Relaxed point defects in BaTeIr2Nd2H12 (P21/m)

Each is one defect in a periodic cell, named by the atoms that it adds and removes. Nearby atoms may have rearranged, and its site needn't be the most stable one. Unless it was free, the lattice is the bulk crystal's, which may come from another functional.

Ca in place of one Nd atom (Ba8CaH96Ir16Nd15Te8, charge -1), relaxed in r2SCAN:
144
Lattice="-9.6566 0 0.0344 -4.8283 9.3682 0.0172 0.4973 0 -20.1389" pbc="T T T"
Ba -7.961 1.167 -18.347
Ba -3.131 1.171 -18.336
Te -10.356 3.512 -18.279
Te -5.525 3.515 -18.294
Ba -7.962 5.854 -18.333
Ba -3.127 5.85 -18.344
Te -10.357 8.198 -18.274
Te -5.532 8.195 -18.289
H -7.467 2.364 -16.023
H -2.592 2.357 -15.985
H -7.447 4.677 -16.019
H -2.612 4.67 -15.998
H -12.27 7.034 -15.974
H -7.466 7.051 -15.983
H -12.313 9.329 -16.011
H -7.432 9.363 -15.983
H -9.448 1.184 -15.689
H -4.578 1.18 -15.742
H -9.428 5.844 -15.684
H -4.589 5.858 -15.732
Ir -7.936 1.165 -14.963
Ir -3.108 1.173 -14.937
Ir -7.927 5.847 -14.935
Ir -3.11 5.856 -14.944
Nd -10.464 3.5 -14.778
Nd -5.691 3.496 -14.847
Nd -10.528 8.205 -14.798
Nd -5.626 8.222 -14.84
H -6.446 1.156 -14.233
H -6.431 5.858 -14.223
H -1.647 1.163 -14.143
H -11.293 5.846 -14.145
H -8.37 2.361 -13.91
H -3.616 2.381 -13.926
H -8.369 4.61 -13.917
H -3.611 4.636 -13.942
H -8.406 7.06 -13.918
H -3.596 7.069 -13.921
H -13.222 9.338 -13.899
H -8.447 9.323 -13.919
H -0.434 0.008 -12.717
H -5.318 0.063 -12.678
H -5.345 2.312 -12.727
H -9.973 2.378 -12.667
H -5.353 4.762 -12.739
H -10.042 6.999 -12.718
H -5.339 6.957 -12.73
H -10.116 4.786 -12.65
H -2.358 3.473 -12.507
H -12.023 8.154 -12.352
H -7.254 8.228 -12.366
H -7.251 3.516 -12.216
Ca -8.088 1.152 -11.698
Nd -3.303 1.181 -11.715
Ir -10.564 3.54 -11.653
Ir -5.687 3.538 -11.665
Nd -3.303 5.846 -11.721
Nd -8.052 5.867 -11.728
Ir -5.737 8.172 -11.676
Ir -10.52 8.172 -11.647
H -4.134 3.516 -11.07
H -4.223 8.162 -11.008
H -9.119 3.58 -10.852
H -9.029 8.219 -10.916
H -1.314 2.293 -10.675
H -1.271 0.033 -10.645
H -6.045 2.32 -10.612
H -11.091 4.686 -10.579
H -6.043 4.732 -10.576
H -10.909 6.932 -10.622
H -6.15 6.987 -10.588
H -11.023 9.332 -10.587
H -7.846 2.315 -9.505
H -3.041 2.385 -9.478
H -7.891 4.662 -9.497
H -3.043 4.68 -9.486
H -7.898 7.063 -9.464
H -7.849 9.356 -9.483
H -12.709 7.076 -9.447
H -12.765 9.335 -9.448
H -9.795 1.202 -9.064
H -4.953 1.17 -9.143
H -4.961 5.861 -9.127
H -9.808 5.857 -9.045
Ir -8.275 1.173 -8.392
Ir -3.454 1.173 -8.432
Nd -10.645 3.51 -8.438
Nd -5.921 3.494 -8.393
Ir -8.274 5.851 -8.408
Ir -3.462 5.867 -8.423
Nd -10.689 8.191 -8.42
Nd -5.82 8.215 -8.441
H -6.737 1.132 -7.77
H -6.731 5.856 -7.795
H -1.943 1.178 -7.739
H -11.603 5.855 -7.701
H -8.625 2.431 -7.364
H -3.892 2.382 -7.386
H -8.658 4.623 -7.358
H -3.886 4.632 -7.404
H -8.659 7.07 -7.358
H -3.898 7.068 -7.362
H -8.706 9.315 -7.381
H -13.532 9.33 -7.324
H -0.764 0.044 -6.207
H -5.59 0.06 -6.174
H -10.392 2.318 -6.195
H -5.581 2.306 -6.187
H -10.415 4.741 -6.171
H -5.6 4.746 -6.173
H -10.384 7.003 -6.187
H -5.628 6.975 -6.192
H -7.545 3.52 -5.882
H -2.704 3.516 -5.935
H -12.356 8.196 -5.899
H -7.557 8.217 -5.877
Nd -3.499 1.173 -5.271
Nd -3.505 5.853 -5.272
Nd -8.348 1.172 -5.238
Ir -10.878 3.514 -5.157
Ir -6.055 3.515 -5.158
Nd -8.34 5.867 -5.232
Ir -6.062 8.199 -5.163
Ir -10.878 8.196 -5.149
H -9.385 3.517 -4.392
H -4.558 3.516 -4.4
H -9.39 8.205 -4.374
H -4.555 8.177 -4.424
H -1.675 0.029 -4.11
H -6.52 2.316 -4.103
H -1.688 2.316 -4.134
H -11.368 4.687 -4.082
H -6.537 4.691 -4.084
H -11.346 6.992 -4.098
H -6.54 7.019 -4.092
H -11.382 9.363 -4.075
Te -8.462 1.173 -1.827
Te -3.632 1.172 -1.833
Te -8.462 5.851 -1.819
Te -3.63 5.857 -1.834
Ba -6.027 8.199 -1.751
Ba -10.864 3.512 -1.741
Ba -6.033 3.512 -1.749
Ba -10.857 8.196 -1.739

Ca in place of one Nd atom (Ba8CaH96Ir16Nd15Te8, charge +1), loosely relaxed in r2SCAN:
144
Lattice="-9.6566 0 0.0344 -4.8283 9.3682 0.0172 0.4973 0 -20.1389" pbc="T T T"
Ba -8.012 1.2 -18.355
Ba -8.012 5.899 -18.356
Ba -3.196 5.906 -18.372
Ba -3.201 1.194 -18.34
Te -5.58 3.559 -18.285
Te -10.421 8.233 -18.261
Te -5.601 8.251 -18.282
Te -10.411 3.561 -18.248
H -7.485 0.129 -16.018
H -2.66 0.145 -15.982
H -2.805 4.687 -16.006
H -7.414 6.958 -16.018
H -12.375 7.068 -15.993
H -7.688 2.508 -15.924
H -2.818 2.519 -15.946
H -7.767 4.612 -15.906
H -9.586 1.181 -15.755
H -4.733 5.951 -15.702
H -9.553 6.051 -15.746
H -4.702 1.193 -15.649
Nd -10.424 3.575 -15.065
Ir -3.232 5.904 -14.956
Ir -8.113 1.224 -14.946
Ir -3.201 1.286 -14.893
Nd -5.646 3.538 -14.949
Ir -8.094 5.92 -14.926
Nd -5.715 8.341 -14.876
Nd -10.59 8.22 -14.835
H -6.643 1.262 -14.189
H -11.388 5.845 -14.208
H -6.611 5.809 -14.202
H -1.721 1.368 -14.145
H -3.647 7.164 -13.96
H -8.359 7.269 -13.997
H -3.602 0.013 -13.91
H -3.732 4.713 -13.912
H -13.3 9.311 -13.946
H -8.729 2.303 -13.813
H -3.725 2.439 -13.827
H -8.764 4.86 -13.806
H -5.455 0.081 -12.783
H -5.688 2.322 -12.793
H -5.677 4.786 -12.805
H -5.542 7.058 -12.812
H -0.582 0.14 -12.701
H -10.093 7.033 -12.745
H -2.331 3.714 -12.482
H -9.784 3.275 -12.425
H -12.066 8.153 -12.339
H -7.332 8.389 -12.181
H -10.769 5.24 -12.092
H -7.47 3.556 -11.926
Ca -7.995 1.08 -11.759
Nd -7.921 6.02 -11.789
Nd -3.58 6 -11.771
Nd -3.666 1.169 -11.657
Ir -5.813 3.561 -11.695
Ir -10.544 8.214 -11.675
Ir -5.754 8.257 -11.667
H -4.183 3.554 -11.411
H -1.587 2.244 -11.254
Ir -10.799 3.812 -11.32
H -4.19 8.271 -11.143
H -9.047 8.212 -10.97
H -6.167 0.002 -10.595
H -1.164 0.109 -10.611
H -5.962 2.329 -10.594
H -9.696 4.745 -10.603
H -5.994 4.769 -10.584
H -10.901 6.997 -10.637
H -6.025 7.048 -10.545
H -9.814 2.958 -10.347
H -2.284 4.609 -9.986
H -7.874 4.685 -9.554
H -7.904 2.285 -9.521
H -2.948 2.302 -9.456
H -4.602 5.436 -9.469
H -12.631 7.032 -9.474
H -7.936 7.084 -9.492
H -12.795 9.311 -9.489
H -7.827 9.32 -9.518
H -4.893 1.143 -9.155
H -9.806 1.161 -8.951
H -9.733 5.834 -8.819
Ir -3.178 5.618 -8.66
Ir -8.246 1.117 -8.391
Ir -3.411 1.102 -8.417
Nd -6.021 3.458 -8.375
Ir -8.143 5.852 -8.409
Nd -10.655 8.122 -8.422
Nd -5.968 8.279 -8.361
Nd -10.679 3.398 -8.084
H -6.512 5.855 -8.004
H -6.66 1.06 -7.889
H -3.52 4.26 -7.774
H -11.475 5.822 -7.68
H -1.949 1.112 -7.62
H -4.001 6.498 -7.599
H -3.913 2.276 -7.368
H -13.416 9.219 -7.355
H -8.7 9.252 -7.369
H -8.512 2.357 -7.303
H -8.423 4.599 -7.349
H -8.447 7.062 -7.319
H -5.415 4.632 -6.25
H -5.289 7.056 -6.278
H -5.592 0.01 -6.187
H -5.604 2.198 -6.186
H -10.247 6.958 -6.22
H -0.696 0.082 -6.147
H -10.265 2.203 -6.025
H -10.254 4.687 -6.047
H -2.604 3.444 -5.923
H -12.276 8.031 -5.928
H -7.395 8.12 -5.939
H -7.46 3.523 -5.832
Nd -8.233 1.067 -5.223
Nd -3.534 1.098 -5.219
Ir -5.941 3.466 -5.17
Nd -8.253 5.845 -5.183
Nd -3.475 5.755 -5.189
Ir -10.799 8.11 -5.167
Ir -5.917 8.155 -5.178
Ir -10.803 3.448 -5.071
H -4.439 3.394 -4.431
H -9.31 8.176 -4.393
H -4.454 8.21 -4.369
H -9.357 3.437 -4.238
H -6.311 6.891 -4.166
H -6.468 2.33 -4.085
H -1.686 2.262 -4.084
H -6.318 4.7 -4.12
H -11.195 6.871 -4.13
H -11.343 9.235 -4.067
H -6.53 9.247 -4.096
H -11.329 4.623 -4.027
Te -3.598 5.801 -1.888
Te -8.403 1.122 -1.821
Te -3.591 1.129 -1.84
Te -8.419 5.813 -1.831
Ba -10.812 3.457 -1.689
Ba -5.994 3.471 -1.726
Ba -10.821 8.162 -1.714
Ba -5.989 8.169 -1.74

Ca in place of one Nd atom (Ba8CaH96Ir16Nd15Te8, atomic moments summing to 0.6 μB), loosely relaxed in r2SCAN:
144
Lattice="-9.6566 0 0.0344 -4.8283 9.3682 0.0172 0.4973 0 -20.1389" pbc="T T T"
Ba -7.982 1.175 -18.353
Ba -3.165 1.167 -18.353
Ba -3.169 5.857 -18.361
Te -10.385 3.512 -18.257
Te -5.563 3.509 -18.288
Ba -7.985 5.85 -18.347
Te -10.391 8.193 -18.272
Te -5.565 8.198 -18.288
H -7.457 0.029 -16.034
H -2.657 0.021 -16.002
H -2.706 2.4 -15.97
H -2.746 4.63 -15.984
H -12.347 7.018 -15.977
H -7.414 6.962 -16.006
H -7.578 2.422 -15.948
H -7.627 4.598 -15.931
H -9.512 1.138 -15.73
H -4.661 1.161 -15.697
H -9.495 5.942 -15.717
H -4.688 5.877 -15.668
Ir -8.023 1.161 -14.953
Ir -3.169 1.186 -14.928
Nd -10.416 3.496 -14.943
Nd -5.609 3.499 -14.918
Ir -3.178 5.847 -14.933
Ir -8.02 5.862 -14.92
Nd -5.666 8.241 -14.866
Nd -10.569 8.173 -14.815
H -6.547 1.183 -14.202
H -1.684 1.196 -14.184
H -11.329 5.809 -14.205
H -6.536 5.8 -14.19
H -8.376 7.166 -13.96
H -3.683 2.354 -13.868
H -3.652 4.661 -13.875
H -3.593 7.086 -13.909
H -13.25 9.27 -13.937
H -8.46 9.31 -13.918
H -8.57 2.277 -13.843
H -8.609 4.742 -13.83
H -5.585 2.294 -12.757
H -2.143 3.304 -12.767
H -5.554 4.756 -12.786
H -5.455 6.969 -12.774
H -5.385 0.018 -12.737
H -0.489 0.013 -12.729
H -10.101 6.963 -12.71
H -9.359 3.447 -12.531
H -12.054 8.13 -12.318
H -7.3 8.283 -12.277
H -10.9 4.997 -12.222
H -7.355 3.532 -11.923
Ca -8.015 1.096 -11.753
H -1.137 1.908 -11.815
Nd -7.985 5.94 -11.75
Nd -3.535 1.123 -11.658
Ir -5.708 3.54 -11.667
Ir -5.752 8.178 -11.67
Ir -10.669 3.522 -11.574
Nd -3.522 5.92 -11.65
Ir -10.537 8.158 -11.647
H -4.062 3.511 -11.366
H -4.211 8.207 -11.077
H -9.04 8.168 -10.934
H -1.232 0.033 -10.625
H -5.904 2.321 -10.569
H -9.949 4.594 -10.587
H -5.887 4.754 -10.558
H -10.941 6.94 -10.608
H -6.112 7.002 -10.551
H -10.997 9.342 -10.585
H -9.812 2.703 -10.457
H -2.793 2.282 -9.574
H -2.711 4.816 -9.61
H -7.862 2.306 -9.538
H -7.882 4.692 -9.541
H -7.914 7.089 -9.466
H -12.792 9.336 -9.481
H -7.836 9.289 -9.454
H -12.725 7.166 -9.387
H -4.851 1.226 -9.217
H -4.832 5.762 -9.226
H -9.8 1.199 -8.964
H -9.801 5.865 -8.959
Ir -3.379 1.174 -8.458
Ir -3.371 5.853 -8.462
Ir -8.244 1.165 -8.402
Nd -6.027 3.5 -8.359
Ir -8.238 5.86 -8.415
Nd -10.691 8.188 -8.408
Nd -5.837 8.241 -8.393
Nd -10.782 3.53 -8.214
H -6.665 1.125 -7.861
H -6.665 5.875 -7.858
H -1.92 1.133 -7.659
H -11.579 5.932 -7.607
H -3.813 2.434 -7.469
H -3.749 4.531 -7.53
H -3.934 0.033 -7.396
H -8.556 2.425 -7.359
H -8.591 4.619 -7.364
H -4.014 6.909 -7.363
H -8.606 7.071 -7.349
H -13.443 9.303 -7.33
H -5.588 0.078 -6.173
H -0.715 0.07 -6.185
H -5.55 2.306 -6.21
H -5.542 4.741 -6.203
H -10.32 7.022 -6.191
H -5.559 6.998 -6.192
H -10.297 2.323 -6.132
H -10.365 4.783 -6.091
H -7.51 3.533 -5.861
H -2.661 3.505 -5.937
H -12.322 8.166 -5.896
H -7.505 8.229 -5.906
Nd -3.514 1.172 -5.256
Nd -8.297 1.148 -5.23
Ir -6.001 3.521 -5.171
Nd -3.505 5.844 -5.249
Nd -8.304 5.887 -5.215
Ir -6.021 8.213 -5.161
Ir -10.848 3.521 -5.123
Ir -10.84 8.198 -5.147
H -4.502 3.506 -4.422
H -9.353 8.226 -4.373
H -4.531 8.197 -4.394
H -9.384 3.536 -4.312
H -1.672 0.027 -4.109
H -6.469 2.33 -4.11
H -1.668 2.311 -4.125
H -6.459 4.706 -4.098
H -11.286 6.975 -4.11
H -6.496 7.023 -4.098
H -11.36 9.345 -4.059
H -11.388 4.666 -4.048
Te -8.442 1.17 -1.814
Te -3.624 1.181 -1.835
Te -8.448 5.857 -1.81
Te -3.623 5.856 -1.839
Ba -10.852 3.526 -1.705
Ba -6.015 3.518 -1.739
Ba -10.843 8.177 -1.718
Ba -6.025 8.207 -1.732
